Relaxed crystal structures

CuHfVO5 (P-3m1), relaxed in r2SCAN:
{"group": "P-3m1", "cell": {"a": 5.678, "c": 9.655}, "sites": [["Cu", "2d", "1/3", "2/3", 0.3521], ["Hf", "2d", "1/3", "2/3", 0.6245], ["V", "2c", 0, 0, 0.183], ["O", "1a", 0, 0, 0], ["O", "3f", 0.5, 0, 0.5], ["O", "6i", 0.1612, 0.8388, 0.7572]]}

CuHfVO5 (Pnma), relaxed in r2SCAN:
{"group": "Pnma", "cell": {"a": 7.779, "b": 7.011, "c": 7.633}, "sites": [["Cu", "4a", 0, 0, 0], ["Hf", "4c", 0.3491, 0.25, 0.2306], ["V", "4c", 0.379, 0.75, 0.1469], ["O", "4c", 0.1035, 0.25, 0.1649], ["O", "4c", 0.5589, 0.75, 0.018], ["O", "4c", 0.203, 0.75, 1.0121], ["O", "8d", 0.3735, 0.5453, 0.2749]]}

CuHfVO5 (C2/m), relaxed in r2SCAN:
{"group": "C2/m", "cell": {"a": 8.408, "b": 6.87, "c": 8.41, "beta": 113.68}, "sites": [["Cu", "4e", 0.25, 0.25, 0], ["Hf", "4i", 0.0633, 0, 0.2183], ["V", "4i", 0.1802, 0.5, 0.3346], ["O", "4i", 0.3726, 0.5, 0.3139], ["O", "4i", 0.2229, 0.5, 0.5522], ["O", "8j", 0.0646, 0.2999, 0.2279], ["O", "4i", 0.1657, 0, 0.029]]}

CuHfVO5 (P21/c), relaxed in r2SCAN:
{"group": "P2_1/c", "cell": {"a": 8.305, "b": 7.694, "c": 7.736, "beta": 121.79}, "sites": [["Cu", "2a", 0, 0, 0], ["Cu", "2d", 0.5, 0, 0.5], ["Hf", "4e", 0.768, 0.2416, 0.5195], ["V", "4e", 0.2667, 0.1426, 0.7664], ["O", "4e", 0.7989, 0.1662, 0.7862], ["O", "4e", 0.7341, -0.004, 0.0621], ["O", "4e", 0.4694, 0.2759, 0.8788], ["O", "4e", 0.258, 1.0155, 0.5793], ["O", "4e", 0.066, 0.2341, 0.1705]]}

CuHfVO5 (P-1), relaxed in r2SCAN:
{"group": "P-1", "cell": {"a": 5.022, "b": 5.515, "c": 12.888, "alpha": 83.55, "beta": 90.87, "gamma": 86.34}, "sites": [["Cu", "2i", 0.4484, 0.7083, 0.0504], ["Cu", "2i", -0.0169, 0.682, 0.2051], ["V", "2i", 0.0945, 0.245, 0.0723], ["V", "2i", 0.554, 0.1806, 0.2205], ["Hf", "2i", 0.0355, 0.2844, 0.4178], ["Hf", "2i", 0.4532, 0.787, 0.3988], ["O", "2i", 0.8373, 0.6929, 0.0597], ["O", "2i", 0.7529, 0.2081, 0.0885], ["O", "2i", 0.2651, -0.0188, 0.12], ["O", "2i", 0.274, 0.4404, 0.1458], ["O", "2i", 0.756, 0.347, 0.285], ["O", "2i", 0.687, 0.8709, 0.2663], ["O", "2i", 0.2899, 0.1207, 0.3227], ["O", "2i", 0.1737, 0.6134, 0.3359], ["O", "2i", 0.7517, 0.0424, 0.4833], ["O", "2i", 0.7472, 0.5492, 0.4738]]}

CuHfVO5 (P21/c), relaxed in r2SCAN:
{"group": "P2_1/c", "cell": {"a": 12.666, "b": 5.007, "c": 5.433, "beta": 97.45}, "sites": [["Cu", "4e", 0.068, 0.0315, 0.2244], ["Hf", "4e", 0.4069, 0.0325, 0.209], ["V", "4e", 0.2021, 0.529, 0.274], ["O", "4e", 0.0825, 0.6583, 0.349], ["O", "4e", 0.1495, 0.184, 0.5408], ["O", "4e", 0.27, 0.7074, 0.6273], ["O", "4e", 0.3283, 0.1763, 0.8669], ["O", "4e", 0.4793, 0.7469, 0.9641]]}

CuHfVO5 (P-1), relaxed in r2SCAN:
{"group": "P-1", "cell": {"a": 5.038, "b": 5.408, "c": 25.044, "alpha": 95.18, "beta": 90.06, "gamma": 88.35}, "sites": [["Cu", "2i", 0.4837, 0.8227, 0.0413], ["Cu", "2i", -0.008, 0.8277, 0.1069], ["Cu", "2i", 0.5104, 0.8571, 0.1731], ["Cu", "2i", 0.9896, 0.4632, 0.1884], ["V", "2i", -0.006, 0.3353, 0.0421], ["V", "2i", 0.4873, 0.3021, 0.1082], ["V", "2i", 0.0429, 0.9601, 0.2494], ["V", "2i", 0.5026, 0.4297, 0.248], ["Hf", "2i", 0.5401, 0.1254, 0.3541], ["Hf", "2i", 0.9764, 0.6274, 0.3486], ["Hf", "2i", 0.4679, 0.6406, 0.4433], ["Hf", "2i", 0.0412, 0.1436, 0.4452], ["O", "2i", 0.8598, 0.6798, 0.0214], ["O", "2i", 0.6725, 0.2262, 0.0279], ["O", "2i", 0.1722, 0.0966, 0.072], ["O", "2i", 0.2756, 0.5444, 0.0795], ["O", "2i", 0.7906, 0.4497, 0.1163], ["O", "2i", 0.6253, 0.9731, 0.1089], ["O", "2i", 0.1311, 0.8209, 0.1852], ["O", "2i", 0.357, 0.3305, 0.1748], ["O", "2i", 0.6734, 0.6673, 0.2244], ["O", "2i", 0.8299, 0.1887, 0.227], ["O", "2i", 0.1901, 0.6261, 0.2785], ["O", "2i", 0.319, 0.126, 0.2784], ["O", "2i", 0.6621, 0.4443, 0.3169], ["O", "2i", 0.839, 0.9434, 0.312], ["O", "2i", 0.2391, 0.3973, 0.3878], ["O", "2i", 0.2621, 0.899, 0.3872], ["O", "2i", 0.7457, 0.3526, 0.411], ["O", "2i", 0.753, 0.8599, 0.4079], ["O", "2i", 0.3097, 0.3509, 0.4877], ["O", "2i", 0.1909, 0.8488, 0.4872]]}

CuHfVO5 (P-1), relaxed in r2SCAN:
{"group": "P-1", "cell": {"a": 5.067, "b": 5.393, "c": 24.772, "alpha": 93.92, "beta": 90.8, "gamma": 89.7}, "sites": [["Cu", "2i", 0.5078, 0.8184, 0.0405], ["Cu", "2i", 0.0175, 0.821, 0.1079], ["Cu", "2i", 1.0063, 0.4496, 0.1875], ["Cu", "2i", 0.4869, 0.4572, 0.2451], ["V", "2i", -0.0028, 0.3304, 0.0431], ["V", "2i", 0.5055, 0.3153, 0.1031], ["V", "2i", 0.5395, 0.9707, 0.1873], ["V", "2i", 0.0391, 0.9347, 0.2509], ["Hf", "2i", 0.5332, 0.1418, 0.3528], ["Hf", "2i", 0.9504, 0.6325, 0.35], ["Hf", "2i", 0.4579, 0.6464, 0.4433], ["Hf", "2i", 0.0382, 0.1446, 0.4439], ["O", "2i", 0.872, 0.6738, 0.0231], ["O", "2i", 0.6786, 0.1959, 0.0315], ["O", "2i", 0.1935, 0.1001, 0.0722], ["O", "2i", 0.3124, 0.5509, 0.0762], ["O", "2i", 0.8285, 0.4474, 0.1147], ["O", "2i", 0.6459, 0.9604, 0.1209], ["O", "2i", 0.2018, 0.8459, 0.1821], ["O", "2i", 0.3834, 0.3155, 0.1719], ["O", "2i", 0.7022, 0.7225, 0.2139], ["O", "2i", 0.8274, 0.166, 0.2192], ["O", "2i", 0.1292, 0.6254, 0.274], ["O", "2i", 0.3223, 0.0928, 0.2747], ["O", "2i", 0.6416, 0.4604, 0.3161], ["O", "2i", 0.8372, 0.965, 0.3129], ["O", "2i", 0.2309, 0.4002, 0.3861], ["O", "2i", 0.2547, 0.9041, 0.3863], ["O", "2i", 0.7462, 0.3697, 0.4107], ["O", "2i", 0.7425, 0.8731, 0.4082], ["O", "2i", 0.3182, 0.3431, 0.4866], ["O", "2i", 0.1812, 0.8428, 0.4865]]}

CuHfVO5 (Cmc21), relaxed in r2SCAN:
{"group": "Cmc2_1", "cell": {"a": 3.875, "b": 9.773, "c": 10.187}, "sites": [["Cu", "4a", 0, 0.1843, 0.25], ["Hf", "4a", 0, 0.1248, 0.5598], ["V", "4a", 0, 0.1541, 0.9145], ["O", "4a", 0, 0.7702, 0.2345], ["O", "4a", 0, 0.0726, 0.0999], ["O", "4a", 0, 0.0142, 0.3715], ["O", "4a", 0, 0.3304, 0.022], ["O", "4a", 0, 0.2945, 0.4109]]}

CuHfVO5 (P21/c), relaxed in r2SCAN:
{"group": "P2_1/c", "cell": {"a": 24.965, "b": 5.071, "c": 5.393, "beta": 93.5}, "sites": [["Cu", "4e", 0.0324, 0.0577, 0.3246], ["Cu", "4e", 0.1786, 0.4866, 0.9647], ["V", "4e", 0.1, 0.5299, 0.3593], ["V", "4e", 0.2492, 0.0279, 0.995], ["Hf", "4e", 0.3521, 0.535, 0.1407], ["Hf", "4e", 0.4442, 0.4618, 0.6489], ["O", "4e", 0.0373, 0.663, 0.3117], ["O", "4e", 0.085, 0.2454, 0.051], ["O", "4e", 0.1267, 0.7406, 1.0741], ["O", "4e", 0.1862, 0.1214, 0.8509], ["O", "4e", 0.2286, 0.6448, 0.7351], ["O", "4e", 0.2815, 0.1891, 0.6424], ["O", "4e", 0.3139, 0.6607, 0.4613], ["O", "4e", 0.3879, 0.2413, 0.4089], ["O", "4e", 0.409, 0.7519, 0.3737], ["O", "4e", 0.4872, 0.3144, 0.347]]}

CuHfVO5 (P1), relaxed in r2SCAN:
{"group": "P1", "cell": {"a": 5.018, "b": 5.443, "c": 31.218, "alpha": 93.71, "beta": 85.8, "gamma": 89.81}, "sites": [["Cu", "1a", 0.484, 0.822, 0.036], ["Cu", "1a", 0.9381, 0.8299, 0.0819], ["Cu", "1a", 0.8872, 0.4556, 0.1455], ["Cu", "1a", 0.3728, 0.4555, 0.1992], ["Cu", "1a", 0.3482, 0.0937, 0.2646], ["Cu", "1a", 0.8191, 0.0939, 0.3147], ["Cu", "1a", 0.7937, 0.7317, 0.38], ["Cu", "1a", 0.2764, 0.7304, 0.433], ["Cu", "1a", 0.235, 0.3573, 0.4981], ["Cu", "1a", 0.7095, 0.3681, 0.5468], ["V", "1a", 0.9308, 0.346, 0.0314], ["V", "1a", 0.3992, 0.3086, 0.0823], ["V", "1a", 0.4019, 0.9621, 0.1491], ["V", "1a", 0.882, 0.9446, 0.1972], ["V", "1a", 0.8433, 0.6036, 0.2652], ["V", "1a", 0.3239, 0.584, 0.3142], ["V", "1a", 0.2861, 0.2423, 0.3821], ["V", "1a", 0.7669, 0.2251, 0.4302], ["V", "1a", 0.7536, 0.8776, 0.4961], ["V", "1a", 0.2117, 0.8404, 0.5484], ["Hf", "1a", 0.6644, 0.0419, 0.6262], ["Hf", "1a", 0.1713, 0.5235, 0.6252], ["Hf", "1a", 0.6641, 0.3984, 0.7141], ["Hf", "1a", 0.1028, 0.895, 0.7127], ["Hf", "1a", 0.5608, 0.9229, 0.7879], ["Hf", "1a", 0.1361, 0.4229, 0.7878], ["Hf", "1a", 0.5942, 0.6376, 0.878], ["Hf", "1a", 0.0164, 0.1402, 0.8773], ["Hf", "1a", 0.4805, 0.1397, 0.9501], ["Hf", "1a", 0.0608, 0.6488, 0.9526], ["O", "1a", 0.8466, 0.6508, 0.0131], ["O", "1a", 0.6625, 0.1841, 0.012], ["O", "1a", 0.1314, 0.1141, 0.0566], ["O", "1a", 0.2528, 0.5577, 0.0614], ["O", "1a", 0.7395, 0.4298, 0.0862], ["O", "1a", 0.5541, 0.9645, 0.0952], ["O", "1a", 0.2656, 0.3164, 0.1353], ["O", "1a", 0.0827, 0.8319, 0.1401], ["O", "1a", 0.5806, 0.7262, 0.1706], ["O", "1a", 0.6975, 0.1751, 0.1742], ["O", "1a", 0.1966, 0.0794, 0.2064], ["O", "1a", 0.0003, 0.6021, 0.2124], ["O", "1a", 0.722, 0.9465, 0.25], ["O", "1a", 0.528, 0.4672, 0.2565], ["O", "1a", 0.0224, 0.371, 0.2881], ["O", "1a", 0.1443, 0.8165, 0.2912], ["O", "1a", 0.6394, 0.7211, 0.3227], ["O", "1a", 0.445, 0.2419, 0.3291], ["O", "1a", 0.1674, 0.5863, 0.367], ["O", "1a", 0.9716, 0.1082, 0.3729], ["O", "1a", 0.4696, 0.0111, 0.4046], ["O", "1a", 0.5881, 0.4597, 0.4084], ["O", "1a", 0.0862, 0.3541, 0.4395], ["O", "1a", 0.897, 0.8704, 0.4437], ["O", "1a", 0.6133, 0.2213, 0.4835], ["O", "1a", 0.4222, 0.7616, 0.4917], ["O", "1a", 0.9135, 0.6329, 0.5181], ["O", "1a", 0.0236, 0.0753, 0.5233], ["O", "1a", 0.4882, 0.009, 0.5657], ["O", "1a", 0.3462, 0.5346, 0.5625], ["O", "1a", -0.0083, 0.8323, 0.5975], ["O", "1a", 0.8751, 0.326, 0.6019], ["O", "1a", 0.3647, 0.8358, 0.6572], ["O", "1a", 0.4367, 0.3332, 0.658], ["O", "1a", 0.9151, 0.6129, 0.6784], ["O", "1a", 0.8687, 0.1083, 0.6792], ["O", "1a", 0.371, 0.658, 0.7422], ["O", "1a", 0.366, 0.1582, 0.742], ["O", "1a", 0.854, 0.1689, 0.7597], ["O", "1a", 0.8671, 0.6665, 0.7592], ["O", "1a", 0.2733, 0.1356, 0.8227], ["O", "1a", 0.3921, 0.6337, 0.8229], ["O", "1a", 0.8834, 0.4367, 0.8427], ["O", "1a", 0.7623, 0.9344, 0.8428], ["O", "1a", 0.2929, 0.4141, 0.906], ["O", "1a", 0.2959, 0.9178, 0.9035], ["O", "1a", 0.7738, 0.3764, 0.9232], ["O", "1a", 0.7978, 0.8807, 0.9236], ["O", "1a", 0.1644, 0.3211, 0.9824], ["O", "1a", 0.3515, 0.8263, 0.9795]]}

CuHfVO5 (P-1), relaxed in r2SCAN:
{"group": "P-1", "cell": {"a": 5.116, "b": 5.235, "c": 24.704, "alpha": 88.24, "beta": 90.59, "gamma": 90.68}, "sites": [["Cu", "2i", -0.0002, 0.7771, 0.1101], ["Cu", "2i", 0.5079, 0.8018, 0.0404], ["Cu", "2i", 0.0186, 0.385, 0.1897], ["Cu", "2i", 0.4933, 0.3481, 0.2514], ["V", "2i", 0.5071, 0.2703, 0.1052], ["V", "2i", 0.9963, 0.3107, 0.0438], ["V", "2i", 0.5231, 0.8847, 0.1907], ["V", "2i", 0.0258, 0.8367, 0.2539], ["Hf", "2i", 0.5286, 0.8391, 0.3504], ["Hf", "2i", 0.9537, 0.3472, 0.3509], ["Hf", "2i", 0.4598, 0.3451, 0.4429], ["Hf", "2i", 0.0376, 0.846, 0.4436], ["O", "2i", 0.6276, 0.9097, 0.1225], ["O", "2i", 0.8241, 0.4087, 0.1152], ["O", "2i", 0.3132, 0.5168, 0.0761], ["O", "2i", 0.1838, 0.0642, 0.0744], ["O", "2i", 0.6742, 0.1794, 0.0329], ["O", "2i", 0.8733, 0.6693, 0.022], ["O", "2i", 0.3862, 0.2446, 0.1743], ["O", "2i", 0.2005, 0.7494, 0.1823], ["O", "2i", 0.6981, 0.6276, 0.2183], ["O", "2i", 0.8393, 0.0759, 0.2145], ["O", "2i", 0.369, 0.9688, 0.2711], ["O", "2i", 0.1002, 0.5091, 0.2787], ["O", "2i", 0.8731, 0.9703, 0.3159], ["O", "2i", 0.6071, 0.4691, 0.3189], ["O", "2i", 0.2547, 0.0885, 0.3856], ["O", "2i", 0.2323, 0.5906, 0.3881], ["O", "2i", 0.7344, 0.097, 0.4077], ["O", "2i", 0.7546, 0.6021, 0.4081], ["O", "2i", 0.1538, 0.1812, 0.484], ["O", "2i", 0.344, 0.6807, 0.485]]}

CuHfVO5 (P-1), relaxed in r2SCAN:
{"group": "P-1", "cell": {"a": 5.658, "b": 7.982, "c": 10.334, "alpha": 90.76, "beta": 91.12, "gamma": 109.55}, "sites": [["Cu", "2i", 0.0669, 0.5267, 0.8446], ["Cu", "2i", 0.1777, 0.8429, 0.7458], ["Hf", "1a", 0, 0, 0], ["Hf", "1f", 0.5, 0, 0.5], ["Hf", "2i", 0.3998, 0.3398, 0.2623], ["V", "2i", 0.1389, 0.2799, 0.5751], ["V", "2i", 0.3983, 0.7211, 0.0702], ["O", "2i", 0.1055, 0.1656, 0.1627], ["O", "2i", 0.1767, 0.8148, 0.4169], ["O", "2i", 0.2136, 0.3633, 0.4229], ["O", "2i", 0.2307, 0.862, 0.0643], ["O", "2i", 0.2593, 0.4495, 0.6884], ["O", "2i", 0.2757, 0.1206, 0.5929], ["O", "2i", 0.2797, 0.5538, 0.182], ["O", "2i", 0.2958, 0.1652, 0.8964], ["O", "2i", 0.3938, 0.6294, 0.9154], ["O", "2i", 0.4623, 0.8388, 0.6605]]}
